Relaxed surfaces of Ca2NbO4 (Pbam)

Miller indices refer to the conventional cell with roughly a = 5.8 Å, b = 9.9 Å, c = 3.2 Å. A slab's termination, or an adsorbate's site, needn't be the most stable one. Unless it was free, the lattice is the bulk crystal's, which may come from another functional.

A (011) slab (24 Ca, 12 Nb and 48 O atoms, net moment 2 μB), relaxed in r2SCAN with the first 42 atoms held:
84
Lattice="11.4396 0 0 -5.7198 10.1416 0 0 0 23.9538" pbc="T T F"
Ca -0.448 7.482 6.371
Ca 5.272 7.482 6.371
O -0.589 2.35 6.465
O 5.131 2.35 6.465
O 1.306 6.199 7.09
O 7.026 6.199 7.09
O -1.635 5.279 7.205
O 4.084 5.279 7.205
Nb -0.056 0.79 7.372
Nb 5.663 0.79 7.372
Ca 0.318 4.177 7.429
Ca 6.038 4.177 7.429
O -5.11 9.122 7.514
O 0.609 9.122 7.514
Ca 3.315 2.831 7.815
Ca 9.035 2.831 7.815
O -2.082 7.88 7.905
O 3.637 7.88 7.905
Nb -2.932 6.179 8.274
Nb 2.788 6.179 8.274
O 1.493 1.617 8.365
O 7.212 1.617 8.365
O 4.214 0.728 8.719
O 9.934 0.728 8.719
O 2.115 4.396 8.993
O 7.834 4.396 8.993
Ca -3.275 9.583 8.954
Ca 2.445 9.583 8.954
O -0.745 3.32 9.36
O 4.974 3.32 9.36
Ca -0.415 8.275 9.4
Ca 5.305 8.275 9.4
O 1.535 7.089 9.805
O 7.255 7.089 9.805
Nb 0 1.587 9.952
Nb 5.72 1.587 9.952
O -1.535 6.228 10.099
O 4.185 6.228 10.099
Ca 0.415 5.041 10.504
Ca 6.134 5.041 10.504
O -4.974 9.996 10.543
O 0.745 9.996 10.543
Ca 3.269 3.722 10.945
Ca 9.001 3.75 10.936
O -2.123 8.923 10.873
O 3.586 8.913 10.969
O 1.238 2.579 11.364
O 6.956 2.572 11.351
Nb 2.872 7.14 11.443
Nb -2.869 7.202 11.508
O 4.454 1.683 11.647
O 10.178 1.678 11.638
Ca 2.453 0.503 11.991
Ca 8.167 0.59 11.957
O 2.157 5.438 12.115
O 7.873 5.402 12.058
O -0.713 4.389 12.471
O 4.99 4.385 12.487
O -4.289 7.992 12.485
Ca -0.487 9.414 12.573
Ca 5.336 9.407 12.6
O 1.311 8.04 12.706
O -1.529 7.182 12.933
O 4.389 7.204 13.127
Nb 5.668 2.641 13.19
Nb -0.011 2.656 13.194
O 6.53 0.919 13.547
O 0.81 0.922 13.551
Ca 6.287 6.103 13.572
Ca 0.333 6.102 13.705
O -2.276 9.777 13.92
Ca -2.489 4.693 14.039
Nb 2.804 7.98 13.961
O 3.38 9.812 14.034
Ca 3.192 4.643 14.053
O 1.281 3.49 14.281
O 7.025 3.463 14.256
O 4.201 2.597 14.383
O 9.919 2.62 14.356
Nb -2.55 8.045 14.818
Ca 8.133 1.493 14.999
O -3.507 6.448 15.043
O 2.273 6.514 14.984
Ca 2.466 1.259 15.06

A (011) slab with CO added as an adsorbate (1 C, 24 Ca, 12 Nb and 49 O atoms, net moment 2 μB), relaxed in HSE06+D4 with the first 42 atoms held:
86
Lattice="11.4396 0 0 -5.7198 10.1416 0 0 0 23.9538" pbc="T T F"
Ca -0.448 7.482 6.371
Ca 5.272 7.482 6.371
O -0.589 2.35 6.465
O 5.131 2.35 6.465
O 1.306 6.199 7.09
O 7.026 6.199 7.09
O -1.635 5.279 7.205
O 4.084 5.279 7.205
Nb -0.056 0.79 7.372
Nb 5.663 0.79 7.372
Ca 0.318 4.177 7.429
Ca 6.038 4.177 7.429
O -5.11 9.122 7.514
O 0.609 9.122 7.514
Ca 3.315 2.831 7.815
Ca 9.035 2.831 7.815
O -2.082 7.88 7.905
O 3.637 7.88 7.905
Nb -2.932 6.179 8.274
Nb 2.788 6.179 8.274
O 1.493 1.617 8.365
O 7.212 1.617 8.365
O 4.214 0.728 8.719
O 9.934 0.728 8.719
O 2.115 4.396 8.993
O 7.834 4.396 8.993
Ca -3.275 9.583 8.954
Ca 2.445 9.583 8.954
O -0.745 3.32 9.36
O 4.974 3.32 9.36
Ca -0.415 8.275 9.4
Ca 5.305 8.275 9.4
O 1.535 7.089 9.805
O 7.255 7.089 9.805
Nb 0 1.587 9.952
Nb 5.72 1.587 9.952
O -1.535 6.228 10.099
O 4.185 6.228 10.099
Ca 0.415 5.041 10.504
Ca 6.134 5.041 10.504
O -4.974 9.996 10.543
O 0.745 9.996 10.543
O -2.137 8.906 10.848
Ca 3.272 3.726 10.916
Ca 9.004 3.757 10.915
O 3.584 8.898 10.953
O 1.233 2.553 11.349
O 6.958 2.578 11.323
Nb 2.884 7.146 11.475
Nb -2.882 7.2 11.463
O 4.46 1.69 11.613
O 10.182 1.684 11.613
Ca 2.447 0.511 11.942
Ca 8.196 0.589 11.919
O 7.881 5.409 12.048
O 2.154 5.416 12.065
O -0.719 4.356 12.477
O 5.033 4.389 12.472
O -4.269 7.959 12.482
Ca -0.445 9.428 12.526
O 1.314 7.983 12.618
Ca 5.312 9.353 12.589
O -1.536 7.187 12.852
Nb 5.696 2.651 13.146
O 4.349 7.2 13.124
Nb -0.023 2.604 13.174
O 0.792 0.882 13.521
O 6.55 0.938 13.454
Ca 0.349 6.074 13.597
Ca 6.345 6.157 13.605
O -2.316 9.751 13.813
Ca -2.507 4.61 14.004
Ca 3.207 4.613 13.977
Nb 2.705 7.967 14.003
O 3.4 9.76 13.997
O 1.29 3.419 14.229
O 4.225 2.572 14.312
O 9.915 2.554 14.325
O 7.017 3.439 14.255
Nb -2.149 8.072 14.76
O 2.298 6.399 14.91
Ca 2.495 1.265 14.978
Ca 8.097 1.365 14.97
O -3.205 6.482 15.007
C -0.28 8.356 15.319
O 0.907 8.727 15.392

A (011) slab (32 Ca, 16 Nb and 64 O atoms), relaxed in r2SCAN+rVV10 with the first 44 atoms held:
112
Lattice="11.4219 0 0 -5.7109 10.0979 0 0 0 27.0092" pbc="T T F"
Nb 0 1.582 11.189
Nb 5.711 1.582 11.189
O -1.529 6.198 11.336
O 4.182 6.198 11.336
Ca 0.416 5.02 11.739
Ca 6.127 5.02 11.739
O -4.966 9.949 11.779
O 0.744 9.949 11.779
O -2.111 8.888 12.142
O 3.6 8.888 12.142
Ca 3.272 3.719 12.183
Ca 8.983 3.719 12.183
O 1.326 2.541 12.585
O 7.037 2.541 12.585
Nb -2.855 7.158 12.733
Nb 2.855 7.158 12.733
O 4.385 1.676 12.88
O 10.095 1.676 12.88
Ca 2.439 0.498 13.283
Ca 8.15 0.498 13.283
O 2.111 5.427 13.323
O 7.822 5.427 13.323
O -0.744 4.366 13.686
O 4.966 4.366 13.686
Ca -0.416 9.295 13.727
Ca 5.295 9.295 13.727
O -4.182 8.117 14.129
O 1.529 8.117 14.129
Nb 0 2.636 14.277
Nb 5.711 2.636 14.277
O -1.529 7.252 14.424
O 4.182 7.252 14.424
Ca 0.416 6.074 14.826
Ca 6.127 6.074 14.826
O 0.744 0.906 14.867
O 6.455 0.906 14.867
O -2.111 9.942 15.23
O 3.6 9.942 15.23
Ca -2.439 4.773 15.271
Ca 3.272 4.773 15.271
O 1.326 3.596 15.673
O 7.037 3.596 15.673
Nb -2.855 8.212 15.821
Nb 2.855 8.212 15.821
Ca -0.425 7.397 7.615
Ca 5.286 7.397 7.615
O -0.621 2.29 7.711
O 5.089 2.29 7.711
O 1.344 6.125 8.286
O 7.055 6.125 8.286
O -1.589 5.216 8.438
O 4.122 5.216 8.438
Nb -0.1 0.738 8.635
Nb 5.611 0.739 8.635
Ca 0.35 4.097 8.652
Ca 6.06 4.097 8.652
O 0.571 9.029 8.785
O 6.282 9.029 8.785
Ca 3.311 2.793 9.068
Ca 9.022 2.793 9.068
O -2.032 7.812 9.138
O 3.679 7.812 9.139
Nb -2.903 6.119 9.483
Nb 2.808 6.119 9.483
O 1.463 1.599 9.561
O 7.174 1.599 9.561
O 4.167 0.735 9.988
O 9.878 0.735 9.988
Ca -3.298 9.432 10.109
Ca 2.413 9.432 10.109
O 2.122 4.381 10.233
O 7.833 4.381 10.233
O -0.712 3.329 10.598
O 4.999 3.329 10.598
Ca -0.404 8.14 10.735
Ca 5.307 8.14 10.735
O 1.62 7.052 11
O 7.331 7.052 11
O -1.235 2.742 16.009
O 4.476 2.742 16.009
Ca 2.452 1.653 16.274
Ca 8.163 1.653 16.274
O -3.567 6.464 16.411
O 2.144 6.464 16.411
O -0.734 5.413 16.777
O 4.977 5.413 16.777
Ca 5.269 0.362 16.9
Ca 10.98 0.362 16.901
O -4.399 9.059 17.021
O 1.311 9.059 17.021
O -1.393 8.195 17.449
O 4.318 8.195 17.449
Nb -0.047 3.674 17.527
Nb 5.664 3.674 17.527
O 0.824 1.982 17.871
O 6.535 1.982 17.871
Ca 0.456 7.001 17.941
Ca 6.167 7.001 17.941
O 3.426 0.765 18.224
O 9.137 0.765 18.224
Ca -2.506 5.697 18.358
Ca 3.205 5.697 18.358
Nb -2.956 9.055 18.374
Nb 2.755 9.055 18.374
O 1.267 4.577 18.571
O 6.978 4.577 18.571
O -1.511 3.669 18.723
O 4.2 3.669 18.723
O -3.478 7.504 19.299
O 2.233 7.504 19.298
Ca 2.431 2.397 19.394
Ca 8.142 2.397 19.394

A (111) slab (32 Ca, 16 Nb and 64 O atoms), relaxed in r2SCAN+rVV10 with the first 56 atoms held:
112
Lattice="6.5774 0 0 3.2374 19.9346 0 0 0 24.9163" pbc="T T F"
O 2.642 2.933 10.226
O 5.25 4.358 10.243
O 4.261 12.9 10.226
O 6.868 14.326 10.243
Ca 3.736 7.992 10.418
Ca 5.355 17.959 10.418
O 1.152 0.251 10.503
O 2.77 10.218 10.503
Ca 6.939 2.891 10.814
Ca 8.558 12.858 10.814
O 1.456 7.707 10.934
O 3.074 17.674 10.934
Nb 3.289 4.581 11.1
Nb 7.387 9.565 11.1
Nb 4.907 14.548 11.1
Nb 9.005 19.532 11.1
O 5.122 1.455 11.266
O 6.74 11.423 11.266
Ca 6.216 6.271 11.386
Ca 7.835 16.239 11.386
O 5.426 8.911 11.697
O 7.044 18.878 11.697
Ca 2.841 1.17 11.782
Ca 4.46 11.137 11.782
O 1.328 4.804 11.957
O 3.935 6.229 11.974
O 2.946 14.771 11.957
O 5.554 16.196 11.974
O 1.024 2.128 12.943
O 2.642 12.095 12.943
O 3.631 3.553 12.959
O 5.25 13.52 12.959
Ca 2.118 7.187 13.135
Ca 3.736 17.154 13.135
O 7.729 9.413 13.219
O 9.348 19.38 13.219
Ca 5.32 2.085 13.531
Ca 6.939 12.053 13.531
O 6.414 6.901 13.651
O 8.033 16.869 13.651
Nb 1.67 3.776 13.816
Nb 5.768 8.759 13.816
Nb 3.289 13.743 13.816
Nb 7.387 18.727 13.816
O 3.503 0.65 13.982
O 5.122 10.617 13.982
Ca 4.597 5.466 14.102
Ca 6.216 15.433 14.102
O 3.807 8.106 14.414
O 5.426 18.073 14.414
Ca 1.222 0.365 14.498
Ca 2.841 10.332 14.498
O 6.286 3.998 14.673
O 2.316 5.424 14.69
O 7.905 13.966 14.673
O 3.935 15.391 14.69
O 4.093 3.777 7.576
O 5.712 13.745 7.576
Ca 5.047 8.825 7.727
Ca 6.665 18.792 7.727
O 6.787 5.126 7.764
O 8.406 15.093 7.765
O 2.48 0.93 7.986
Ca 1.875 3.547 8
O 4.099 10.897 7.986
Ca 3.494 13.514 8
O 2.875 8.501 8.219
O 4.493 18.468 8.219
Nb 5.026 5.163 8.417
Nb 6.645 15.13 8.417
Nb 0.655 0.341 8.649
O 6.645 2.175 8.596
Nb 2.274 10.308 8.649
O 8.264 12.142 8.596
Ca 1.256 6.987 8.652
Ca 2.875 16.954 8.652
Ca 4.373 1.911 8.928
Ca 5.992 11.878 8.928
O 6.813 9.618 8.955
O 8.432 19.585 8.955
O 5.481 7.027 9.215
O 7.099 16.994 9.215
O 2.944 5.605 9.331
O 4.562 15.572 9.331
O 2.016 2.752 15.585
O 3.634 12.72 15.585
O 6.056 1.33 15.701
O 7.674 11.297 15.701
Ca 7.163 6.446 15.989
O 6.342 8.707 15.959
Ca 8.782 16.413 15.989
O 7.961 18.674 15.959
Ca 3.703 1.369 16.264
O 4.89 6.182 16.32
Nb 4.302 8.016 16.268
Ca 5.321 11.336 16.264
O 6.509 16.149 16.32
Nb 5.921 17.983 16.268
Nb 6.51 3.194 16.499
Nb 8.129 13.161 16.499
O 3.702 9.823 16.697
O 5.321 19.791 16.697
Ca 3.084 4.807 16.916
O 2.479 7.428 16.931
Ca 4.702 14.775 16.916
O 4.097 17.395 16.93
O 4.749 3.23 17.153
Ca 8.107 9.5 17.189
O 6.367 13.197 17.153
Ca 9.726 19.467 17.189
O 0.865 4.579 17.34
O 2.484 14.547 17.341

A (101) slab (16 Ca, 8 Nb and 32 O atoms), relaxed in r2SCAN+rVV10 with the first 22 atoms held:
56
Lattice="6.5774 0 0 0 9.5562 0 0 0 26.453" pbc="T T F"
Nb 5.768 0 11.102
Ca 2.841 1.702 11.308
O 6.414 7.728 11.471
O 3.631 4.321 11.76
O 3.807 9.099 11.86
O 1.024 2.95 12.149
Ca 4.597 6.48 12.312
Nb 1.67 4.778 12.518
Ca 5.32 3.076 12.725
O 2.316 6.606 12.888
O 6.11 0.457 13.176
O 6.286 5.235 13.277
O 3.503 1.828 13.565
Ca 0.499 7.854 13.728
Nb 4.149 0 13.935
Ca 1.222 1.702 14.141
O 4.796 7.728 14.304
O 2.012 4.321 14.593
O 2.188 9.099 14.693
O 5.982 2.95 14.982
Ca 2.978 6.48 15.145
Nb 0.051 4.778 15.351
O 6.538 1.655 8.024
O 2.619 0.356 8.147
Ca 3.415 7.928 8.131
Ca 4.311 1.701 8.425
O 1.245 7.739 8.665
Nb 0.681 0.086 8.756
O 5.106 4.408 8.997
O 5.299 8.88 9.055
O 2.629 3.01 9.377
Ca 6.184 6.512 9.455
Ca 0.368 3.182 9.74
Nb 3.421 4.678 9.799
O 3.875 6.607 10.054
O 1.296 5.265 10.51
O 1.203 0.453 10.635
O 5.123 1.835 10.716
Ca 2.111 7.791 10.939
Ca 3.708 3.013 15.515
O 0.697 6.613 15.737
O 4.616 5.231 15.818
O 4.523 0.487 15.943
O 1.944 1.828 16.4
Ca 5.452 7.96 16.713
Nb 2.399 9.456 16.654
Ca 6.213 1.733 16.998
O 3.19 7.788 17.076
O 0.52 4.102 17.398
O 0.714 9.187 17.456
Nb 5.138 4.864 17.697
O 4.574 2.961 17.788
Ca 1.508 6.479 18.028
Ca 2.404 3.15 18.322
O 3.201 5.135 18.306
O 5.859 6.434 18.429

A (010) slab (16 Ca, 8 Nb and 32 O atoms), relaxed in r2SCAN+rVV10 with the first 28 atoms held:
56
Lattice="6.5259 0 0 3.2629 5.7109 0 0 0 33.0109" pbc="T T F"
O 1.631 2.111 12.288
O 4.894 2.111 12.288
Ca 3.263 0.416 12.415
Ca 6.526 0.416 12.415
O 3.263 4.182 13.659
O 6.526 4.182 13.659
Nb 1.631 2.855 14.116
Nb 4.894 2.855 14.116
O 3.263 1.529 14.573
O 6.526 1.529 14.573
Ca 3.263 5.295 15.818
Ca 6.526 5.295 15.818
O 4.894 3.6 15.945
O 8.157 3.6 15.945
O 1.631 0.744 17.066
O 4.894 0.744 17.066
Ca 3.263 2.439 17.193
Ca 6.526 2.439 17.193
O 3.263 4.385 18.437
O 6.526 4.385 18.437
Nb 1.631 0 18.894
Nb 4.894 0 18.894
O 3.263 1.326 19.352
O 6.526 1.326 19.352
Ca 3.263 3.272 20.596
Ca 6.526 3.272 20.596
O 4.894 4.966 20.723
O 8.157 4.966 20.723
O 1.631 0.982 7.623
O 4.894 0.981 7.623
Ca 3.263 2.389 7.885
Ca 6.526 2.389 7.885
O 3.264 4.323 8.949
O 6.525 4.323 8.949
Nb 4.894 5.675 9.272
Nb 8.157 5.674 9.272
O 3.263 1.265 9.861
O 6.525 1.265 9.861
Ca 3.263 3.295 11.11
Ca 6.526 3.295 11.11
O 4.894 4.98 11.156
O 8.157 4.979 11.156
Ca 3.263 0.439 21.9
Ca 6.526 0.439 21.9
O 1.631 2.124 21.854
O 4.894 2.124 21.855
O 3.263 4.12 23.149
O 6.525 4.12 23.149
Nb 1.631 2.819 23.738
Nb 4.894 2.818 23.739
O 3.262 1.467 24.062
O 6.527 1.467 24.062
Ca 3.263 5.245 25.126
Ca 6.526 5.245 25.126
O 4.894 3.837 25.388
O 8.157 3.837 25.388

A (101) slab (24 Ca, 12 Nb and 48 O atoms), relaxed in r2SCAN+rVV10 with the first 38 atoms held:
84
Lattice="6.5774 0 0 0 9.5562 0 0 0 32.1193" pbc="T T F"
Ca 4.597 6.48 12.312
Nb 1.67 4.778 12.518
Ca 5.32 3.076 12.725
O 2.316 6.606 12.888
O 6.11 0.457 13.176
O 6.286 5.235 13.277
O 3.503 1.828 13.565
Ca 0.499 7.854 13.728
Nb 4.149 0 13.935
Ca 1.222 1.702 14.141
O 4.796 7.728 14.304
O 2.012 4.321 14.593
O 2.188 9.099 14.693
O 5.982 2.95 14.982
Ca 2.978 6.48 15.145
Nb 0.051 4.778 15.351
Ca 3.701 3.076 15.558
O 0.698 6.606 15.721
O 4.492 0.457 16.009
O 4.668 5.235 16.11
O 1.884 1.828 16.399
Ca 5.458 7.854 16.561
Nb 2.531 0 16.768
Ca 6.181 1.702 16.975
O 3.177 7.728 17.137
O 0.394 4.321 17.426
O 0.57 9.099 17.526
O 4.364 2.95 17.815
Ca 1.36 6.48 17.978
Nb 5.01 4.778 18.184
Ca 2.083 3.076 18.391
O 5.656 6.606 18.554
O 2.873 0.457 18.842
O 3.049 5.235 18.943
O 0.265 1.828 19.232
Ca 3.839 7.854 19.394
Nb 0.912 0 19.601
Ca 4.562 1.702 19.808
O 6.546 1.655 7.999
O 2.639 0.341 8.062
Ca 3.432 7.902 8.11
Ca 4.315 1.71 8.397
Nb 0.716 0.079 8.694
O 1.27 7.724 8.662
O 5.127 4.39 9.032
O 5.312 8.867 9.017
O 2.665 2.991 9.413
Ca 6.208 6.485 9.452
Ca 0.399 3.151 9.748
Nb 3.443 4.666 9.843
O 3.887 6.599 10.05
O 1.324 5.26 10.508
O 1.216 0.463 10.577
O 5.136 1.819 10.7
Ca 2.119 7.792 10.939
Nb 5.78 9.531 11.006
Ca 2.895 1.676 11.339
O 6.407 7.707 11.462
O 3.642 4.346 11.833
O 3.851 9.081 11.869
O 1.041 2.966 12.135
O 1.541 7.744 19.984
O 5.308 4.303 20.251
O 5.517 9.124 20.286
O 2.752 2.929 20.657
Ca 6.264 6.454 20.78
Nb 3.38 4.753 21.113
Ca 0.462 3.014 21.18
O 4.023 6.597 21.419
O 1.366 5.241 21.543
O 1.258 0.482 21.612
O 5.272 1.821 22.069
Nb 5.716 9.444 22.276
Ca 2.183 7.929 22.371
Ca 2.951 1.707 22.667
O 6.494 7.769 22.707
O 3.847 4.089 23.103
O 4.033 9.169 23.087
Nb 1.866 4.857 23.426
O 1.312 2.946 23.457
Ca 4.844 6.488 23.723
Ca 5.727 3.124 24.009
O 6.52 5.119 24.058
O 2.613 6.433 24.12

A (111) slab (48 Ca, 24 Nb and 96 O atoms), relaxed in r2SCAN+rVV10 with the first 56 atoms held:
168
Lattice="6.5774 0 0 3.2374 19.9346 0 0 0 30.3488" pbc="T T F"
O 1.024 2.128 12.943
O 2.642 12.095 12.943
O 3.631 3.553 12.959
O 5.25 13.52 12.959
Ca 2.118 7.187 13.135
Ca 3.736 17.154 13.135
O 7.729 9.413 13.219
O 9.348 19.38 13.219
Ca 5.32 2.085 13.531
Ca 6.939 12.053 13.531
O 6.414 6.901 13.651
O 8.033 16.869 13.651
Nb 1.67 3.776 13.816
Nb 5.768 8.759 13.816
Nb 3.289 13.743 13.816
Nb 7.387 18.727 13.816
O 3.503 0.65 13.982
O 5.122 10.617 13.982
Ca 4.597 5.466 14.102
Ca 6.216 15.433 14.102
O 3.807 8.106 14.414
O 5.426 18.073 14.414
Ca 1.222 0.365 14.498
Ca 2.841 10.332 14.498
O 6.286 3.998 14.673
O 2.316 5.424 14.69
O 7.905 13.966 14.673
O 3.935 15.391 14.69
O 5.982 1.323 15.659
O 2.012 2.748 15.675
O 7.601 11.29 15.659
O 3.631 12.715 15.675
Ca 7.076 6.381 15.851
O 6.11 8.608 15.935
Ca 8.695 16.349 15.851
O 7.729 18.575 15.935
Ca 3.701 1.28 16.247
Ca 5.32 11.248 16.247
O 4.796 6.096 16.367
O 6.414 16.064 16.367
Nb 6.629 2.97 16.533
Nb 4.149 7.954 16.533
Nb 8.247 12.938 16.533
Nb 5.768 17.921 16.533
O 3.503 9.812 16.698
O 5.122 19.779 16.698
Ca 2.978 4.661 16.818
Ca 4.597 14.628 16.818
O 2.188 7.3 17.13
O 3.807 17.268 17.13
Ca 7.8 9.527 17.214
Ca 9.418 19.494 17.214
O 4.668 3.193 17.39
O 7.275 4.618 17.406
O 6.286 13.16 17.39
O 8.894 14.586 17.406
O 4.121 3.785 7.594
O 5.739 13.752 7.594
O 6.83 5.089 7.803
Ca 5.079 8.864 7.764
O 8.449 15.056 7.803
Ca 6.697 18.831 7.764
Ca 1.899 3.475 8
Ca 3.517 13.442 8
O 2.585 0.943 8.123
O 4.204 10.911 8.123
O 2.915 8.532 8.257
O 4.534 18.5 8.257
Nb 5.061 5.167 8.433
Nb 6.679 15.134 8.433
Ca 1.287 6.996 8.624
Ca 2.905 16.964 8.624
O 6.707 2.144 8.656
O 8.326 12.111 8.656
Nb 0.738 0.329 8.841
Nb 2.357 10.296 8.841
O 6.931 9.625 8.906
O 8.55 19.593 8.906
Ca 4.435 1.938 8.962
Ca 6.054 11.905 8.962
O 5.524 7.044 9.182
O 7.143 17.011 9.182
O 2.991 5.668 9.345
O 4.61 15.636 9.345
O 2.602 2.959 10.236
O 4.221 12.926 10.236
O 5.218 4.409 10.271
O 6.837 14.377 10.271
Ca 3.757 7.869 10.433
Ca 5.376 17.837 10.433
O 1.265 0.171 10.742
O 2.883 10.138 10.742
Ca 6.909 2.963 10.857
O 1.46 7.701 10.898
Ca 8.528 12.93 10.857
O 3.079 17.668 10.898
Nb 7.421 9.563 11.034
Nb 9.04 19.53 11.034
Nb 3.208 4.613 11.096
Nb 4.827 14.581 11.096
O 5.163 1.455 11.23
O 6.782 11.422 11.23
Ca 6.204 6.362 11.384
Ca 7.822 16.329 11.384
O 5.505 8.873 11.689
O 7.124 18.84 11.689
Ca 2.922 1.228 11.811
Ca 4.541 11.196 11.811
O 1.289 4.841 11.963
O 3.934 6.221 12.015
O 2.908 14.808 11.963
O 5.552 16.188 12.015
O 4.365 0.525 18.333
O 5.984 10.492 18.333
O 0.432 1.905 18.386
O 2.051 11.873 18.386
Ca 5.376 5.518 18.538
Ca 6.995 15.485 18.538
O 4.412 7.841 18.659
O 6.031 17.808 18.659
Ca 2.095 0.384 18.965
Ca 3.714 10.351 18.965
O 3.135 5.291 19.119
O 4.754 15.258 19.119
Nb 5.091 2.133 19.253
Nb 2.496 7.151 19.314
Nb 6.709 12.1 19.253
Nb 4.115 17.118 19.314
Ca 1.389 3.783 19.492
O 1.88 9.013 19.451
Ca 3.008 13.75 19.492
O 3.499 18.98 19.451
O 7.034 6.576 19.606
O 8.653 16.543 19.606
Ca 6.16 8.844 19.916
Ca 7.779 18.812 19.916
O 3.08 2.337 20.078
O 5.697 3.787 20.113
O 4.699 12.304 20.078
O 7.315 13.754 20.113
O 5.308 1.078 21.004
O 6.926 11.045 21.004
O 4.393 9.67 21.167
O 6.012 19.637 21.167
Ca 3.864 4.808 21.387
O 2.987 7.088 21.442
Ca 5.482 14.776 21.387
O 4.605 17.056 21.443
Nb 7.56 6.418 21.507
Nb 9.179 16.385 21.507
O 1.592 4.602 21.692
Ca 2.053 9.717 21.725
O 3.21 14.57 21.692
Ca 3.672 19.684 21.725
Nb 3.238 1.579 21.916
Nb 4.856 11.547 21.916
O 7.002 8.181 22.091
O 8.621 18.148 22.092
O 5.713 5.802 22.226
O 7.332 15.77 22.226
Ca 6.4 3.272 22.348
Ca 8.019 13.239 22.349
O 1.468 1.657 22.546
O 3.087 11.625 22.546
Ca 4.838 7.849 22.585
Ca 6.457 17.817 22.585
O 4.178 2.961 22.754
O 5.797 12.929 22.754

A (011) slab (48 Ca, 24 Nb and 96 O atoms), relaxed in r2SCAN+rVV10 with the first 56 atoms held:
168
Lattice="11.4219 0 0 -5.7109 10.0979 0 0 0 33.185" pbc="T T F"
O -0.744 4.366 13.686
O 4.966 4.366 13.686
Ca -0.416 9.295 13.727
Ca 5.295 9.295 13.727
O -4.182 8.117 14.129
O 1.529 8.117 14.129
Nb 0 2.636 14.277
Nb 5.711 2.636 14.277
O -1.529 7.252 14.424
O 4.182 7.252 14.424
Ca 0.416 6.074 14.826
Ca 6.127 6.074 14.826
O 0.744 0.906 14.867
O 6.455 0.906 14.867
O -2.111 9.942 15.23
O 3.6 9.942 15.23
Ca -2.439 4.773 15.271
Ca 3.272 4.773 15.271
O 1.326 3.596 15.673
O 7.037 3.596 15.673
Nb -2.855 8.212 15.821
Nb 2.855 8.212 15.821
O -1.326 2.731 15.968
O 4.385 2.731 15.968
Ca 2.439 1.553 16.37
Ca 8.15 1.553 16.37
O -3.6 6.482 16.411
O 2.111 6.482 16.411
Ca 5.295 0.252 16.815
Ca 11.005 0.252 16.815
O -0.744 5.42 16.774
O 4.966 5.42 16.774
O -4.182 9.172 17.217
O 1.529 9.172 17.217
Nb 0 3.69 17.364
Nb 5.711 3.69 17.364
O -1.529 8.307 17.512
O 4.182 8.307 17.512
Ca 0.416 7.129 17.914
Ca 6.127 7.129 17.914
O 0.744 1.96 17.955
O 6.455 1.96 17.955
O 3.6 0.899 18.318
O 9.311 0.899 18.318
Ca -2.439 5.828 18.359
Ca 3.272 5.828 18.359
O 1.326 4.65 18.761
O 7.037 4.65 18.761
Nb -2.855 9.266 18.908
Nb 2.855 9.266 18.908
O -1.326 3.785 19.056
O 4.385 3.785 19.056
Ca 2.439 2.607 19.458
Ca 8.15 2.607 19.458
O -3.6 7.536 19.499
O 2.111 7.536 19.499
Ca -0.458 7.38 7.604
Ca 5.253 7.379 7.604
O -0.64 2.262 7.682
O 5.071 2.262 7.682
O 1.299 6.115 8.295
O 7.01 6.115 8.294
O -1.63 5.189 8.414
O 4.081 5.189 8.413
Nb -0.118 0.712 8.608
Nb 5.593 0.713 8.608
Ca 0.321 4.08 8.622
Ca 6.032 4.08 8.622
O 0.55 8.999 8.777
O 6.261 8.999 8.777
Ca 3.296 2.766 9.043
Ca 9.007 2.767 9.043
O -2.048 7.777 9.144
O 3.663 7.777 9.144
O 1.461 1.562 9.522
O 7.172 1.562 9.522
Nb -2.931 6.088 9.478
Nb 2.78 6.088 9.478
O 4.162 0.719 9.978
O 9.872 0.719 9.978
Ca -3.308 9.41 10.08
Ca 2.403 9.41 10.081
O 2.091 4.343 10.207
O 7.801 4.343 10.207
O -0.721 3.32 10.564
O 4.99 3.32 10.564
Ca -0.415 8.102 10.727
Ca 5.296 8.102 10.727
O 1.594 7.017 11.015
O 7.305 7.017 11.015
Nb 0.011 1.573 11.154
Nb 5.722 1.573 11.154
O -1.623 6.115 11.325
O 4.088 6.115 11.325
Ca 0.424 4.984 11.736
Ca 6.135 4.984 11.736
O -4.987 9.936 11.735
O 0.724 9.936 11.735
Ca 3.276 3.743 12.142
Ca 8.987 3.743 12.142
O -2.116 8.856 12.141
O 3.595 8.856 12.141
O 1.296 2.536 12.554
O 7.007 2.536 12.554
Nb -2.85 7.133 12.744
Nb 2.861 7.133 12.744
O 4.432 1.676 12.84
O 10.143 1.676 12.84
Ca 2.45 0.494 13.23
Ca 8.161 0.494 13.23
O 2.096 5.408 13.338
O 7.807 5.408 13.338
O -0.759 6.494 19.847
O 4.952 6.494 19.847
Ca -0.405 1.311 19.955
Ca 5.305 1.311 19.955
O 1.576 0.128 20.345
O 7.287 0.128 20.345
Nb 0.006 4.77 20.441
Nb 5.716 4.77 20.441
O -1.56 9.367 20.631
O 4.151 9.367 20.631
O 0.74 3.046 21.044
O 6.451 3.046 21.044
Ca 0.421 8.16 21.043
Ca 6.132 8.16 21.043
O 3.579 1.967 21.45
O 9.29 1.967 21.45
Ca -2.432 6.918 21.449
Ca 3.279 6.918 21.449
O 1.233 5.787 21.86
O 6.944 5.787 21.86
Nb 2.867 0.232 22.031
Nb 8.578 0.232 22.031
O -1.261 4.886 22.17
O 4.45 4.886 22.17
Ca 2.44 3.8 22.458
Ca 8.151 3.8 22.458
O -3.576 8.582 22.621
O 2.135 8.582 22.621
O -0.765 7.56 22.978
O 4.946 7.56 22.978
Ca -0.452 2.492 23.105
Ca 5.259 2.492 23.105
O 1.306 1.085 23.207
O 7.017 1.085 23.207
O 4.316 0.243 23.663
O 10.027 0.243 23.663
Nb -0.076 5.814 23.708
Nb 5.635 5.814 23.707
O 0.808 4.125 24.041
O 6.519 4.125 24.041
Ca 0.441 9.136 24.141
Ca 6.152 9.136 24.142
O 3.405 2.903 24.409
O 9.116 2.903 24.409
Nb 2.738 1.092 24.577
Nb 8.448 1.092 24.577
Ca -2.535 7.823 24.564
Ca 3.176 7.823 24.563
O 1.226 6.713 24.771
O 6.937 6.713 24.771
O -1.556 5.788 24.891
O 4.155 5.788 24.891
O -3.496 9.641 25.503
O 2.215 9.641 25.503
Ca 2.398 4.523 25.581
Ca 8.109 4.523 25.581
